Relaxed structures from a DFT study of these cases:
- solid Ru(C11H16)(acac)2 (C11H16 has SMILES CC1=CCC2CC1CC=C2C); molecular crystal, 4 formula units per primitive cell
- gaseous Ru(C11H16)(acac)2 (C11H16 has SMILES CC1=CCC2CC1CC=C2C); 4 formula units per primitive cell

They can include metastable forms, forms that only their symmetry keeps from distorting, and reference structures, such as a clean host or a free molecule. Many lattices were held, and may come from another functional.

The crystal (RuC21H30O4), relaxed in rev-vdW-DF2 with the lattice free:
{"group": "C2/c", "cell": {"a": 29.107, "b": 10.133, "c": 14.869, "beta": 116.94}, "sites": [["C", "8f", 0.0115, 0.3581, 0.1219], ["C", "8f", 0.0273, 0.2603, 0.4481], ["C", "8f", 0.0282, 0.1308, 0.4149], ["C", "8f", 0.0571, 0.106, 0.9295], ["C", "8f", 0.0634, 0.0323, 0.4712], ["C", "8f", 0.0817, 0.3496, 0.7765], ["C", "8f", 0.0882, 0.1187, 0.7189], ["C", "8f", 0.1114, 0.0178, 0.2465], ["C", "8f", 0.1129, 0.2299, 0.7778], ["C", "8f", 0.1547, 0.4998, 0.127], ["C", "8f", 0.1572, 0.358, 0.1597], ["C", "8f", 0.1656, 0.2171, 0.872], ["C", "8f", 0.1668, 0.3465, 0.5077], ["C", "8f", 0.1693, 0.4708, 0.5513], ["C", "8f", 0.1701, 0.0005, 0.8012], ["C", "8f", 0.1815, 0.3327, 0.4232], ["C", "8f", 0.182, 0.0729, 0.8996], ["C", "8f", 0.1882, 0.0807, 0.735], ["C", "8f", 0.2047, 0.2128, 0.7578], ["C", "8f", 0.2068, 0.2819, 0.8495], ["C", "8f", 0.208, 0.0006, 0.1753], ["H", "8f", 0.0012, 0.1041, 0.1603], ["H", "8f", 0.009, 0.4316, 0.3546], ["H", "8f", 0.0297, 0.4132, 0.0826], ["H", "8f", 0.0355, 0.1658, 0.96], ["H", "8f", 0.036, 0.1079, 0.8467], ["H", "8f", 0.0412, 0.3108, 0.1901], ["H", "8f", 0.0464, 0.3574, 0.7044], ["H", "8f", 0.0465, 0.125, 0.6703], ["H", "8f", 0.0707, 0.3425, 0.8384], ["H", "8f", 0.0951, 0.1517, 0.9541], ["H", "8f", 0.0983, 0.0681, 0.2971], ["H", "8f", 0.0993, 0.079, 0.1784], ["H", "8f", 0.1038, 0.4415, 0.7875], ["H", "8f", 0.1203, 0.3293, 0.1581], ["H", "8f", 0.1464, 0.314, 0.3522], ["H", "8f", 0.1614, 0.0246, 0.9374], ["H", "8f", 0.163, 0.2683, 0.9353], ["H", "8f", 0.1658, 0.2907, 0.1114], ["H", "8f", 0.1801, 0.0763, 0.1296], ["H", "8f", 0.1826, 0.447, 0.0219], ["H", "8f", 0.1875, 0.3467, 0.238], ["H", "8f", 0.1897, 0.0963, 0.3166], ["H", "8f", 0.1995, 0.3882, 0.8348], ["H", "8f", 0.2005, 0.4217, 0.4138], ["H", "8f", 0.2069, 0.2467, 0.4369], ["H", "8f", 0.2169, 0.061, 0.6242], ["H", "8f", 0.2235, 0.0694, 0.9524], ["H", "8f", 0.2298, 0.2513, 0.7266], ["H", "8f", 0.2436, 0.0511, 0.2287], ["H", "8f", 0.2455, 0.2714, 0.9147], ["O", "8f", 0.058, 0.3061, 0.5354], ["O", "8f", 0.1018, 0.0439, 0.5593], ["O", "8f", 0.1398, 0.4186, 0.6748], ["O", "8f", 0.1514, 0.2397, 0.5316], ["Ru", "8f", 0.1259, 0.2189, 0.6395]]}

A free molecule (21 C, 30 H, 4 O and 1 Ru atoms), relaxed in rev-vdW-DF2:
56
pbc="F F F"
H -2.541 -3.026 -1.934
H -0.986 3.262 -2.782
H 0.292 -2.586 -3.819
H -0.74 -1.225 -4.287
H -1.473 -2.836 -3.991
H -3.798 -3.444 -0.056
H -3.949 -2.006 1.003
H -2.881 -3.337 1.481
H -3.617 2.808 -0.626
H -3.837 1.531 -1.833
H -3.268 3.153 -2.348
H 2.178 2.125 -3.372
H 2.396 3.369 -2.13
H 1.189 3.619 -3.432
H 2.574 -1.219 -1.464
H 3.991 -1.178 -0.369
H 3.317 0.337 -1.023
H -1.43 1.006 3.794
H -1.937 -0.43 2.868
H -2.075 1.186 2.133
H 2.924 -1.009 3.374
H 2.45 0.649 3.811
H -0.208 -2.361 2.242
H 1.469 -2.66 2.747
H 2.341 2.405 2.348
H 2.319 2.22 0.581
H 3.772 0.445 1.58
H 0.421 -0.726 4.027
H 1.225 -2.468 0.125
H -0.109 2.393 1.367
O -0.003 -0.881 -1.797
O -1.422 -1.316 0.704
O -1.678 0.994 -0.45
O 1.141 1.335 -1.08
C -1.872 -2.323 -1.438
C -0.734 2.498 -2.047
C -0.853 -1.745 -2.213
C -2.102 -2.079 -0.076
C -1.793 1.922 -1.326
C 0.623 2.178 -1.901
C -0.699 -2.131 -3.663
C -3.254 -2.768 0.615
C -3.208 2.393 -1.56
C 1.645 2.875 -2.767
C 3.053 -0.661 -0.647
C -1.454 0.554 2.785
C 2.296 -0.154 3.07
C 0.802 -1.927 2.253
C 2.022 1.738 1.523
C 2.676 0.358 1.678
C 0.83 -0.593 3.01
C 1.271 -1.639 0.846
C 0.528 1.519 1.559
C 2.161 -0.581 0.567
C -0.042 0.44 2.266
Ru 0.055 -0.004 0.073

A free molecule (21 C, 30 H, 4 O and 1 Ru atoms), relaxed in rev-vdW-DF2:
56
pbc="F F F"
H -2.562 -3.019 -1.904
H -1 3.205 -2.834
H -1.504 -2.841 -3.967
H 0.264 -2.612 -3.803
H -0.753 -1.24 -4.27
H -3.81 -3.424 -0.016
H -3.937 -1.989 1.052
H -2.875 -3.332 1.511
H -3.842 1.479 -1.841
H -3.282 3.091 -2.398
H -3.625 2.787 -0.666
H 1.174 3.561 -3.49
H 2.18 2.081 -3.388
H 2.375 3.358 -2.175
H 2.576 -1.223 -1.457
H 3.995 -1.175 -0.366
H 3.321 0.336 -1.028
H -1.419 1.041 3.792
H -1.923 -0.409 2.886
H -2.069 1.196 2.131
H 2.939 -0.971 3.38
H 2.463 0.69 3.804
H -0.193 -2.341 2.269
H 1.487 -2.632 2.772
H 2.346 2.432 2.325
H 2.319 2.23 0.559
H 3.779 0.468 1.57
H 0.438 -0.688 4.038
H 1.235 -2.464 0.15
H -0.107 2.405 1.35
O -0.004 -0.897 -1.784
O -1.413 -1.313 0.725
O -1.677 0.984 -0.452
O 1.138 1.328 -1.09
C -1.885 -2.321 -1.412
C -0.744 2.458 -2.083
C -0.864 -1.754 -2.194
C -2.103 -2.074 -0.049
C -1.799 1.893 -1.348
C 0.616 2.151 -1.928
C -0.72 -2.145 -3.644
C -3.253 -2.755 0.652
C -3.216 2.35 -1.591
C 1.635 2.839 -2.804
C 3.057 -0.66 -0.644
C -1.444 0.576 2.789
C 2.309 -0.12 3.07
C 0.816 -1.904 2.273
C 2.026 1.756 1.507
C 2.683 0.38 1.672
C 0.844 -0.564 3.018
C 1.281 -1.629 0.863
C 0.533 1.534 1.549
C 2.168 -0.571 0.572
C -0.033 0.46 2.267
Ru 0.059 -0.003 0.079
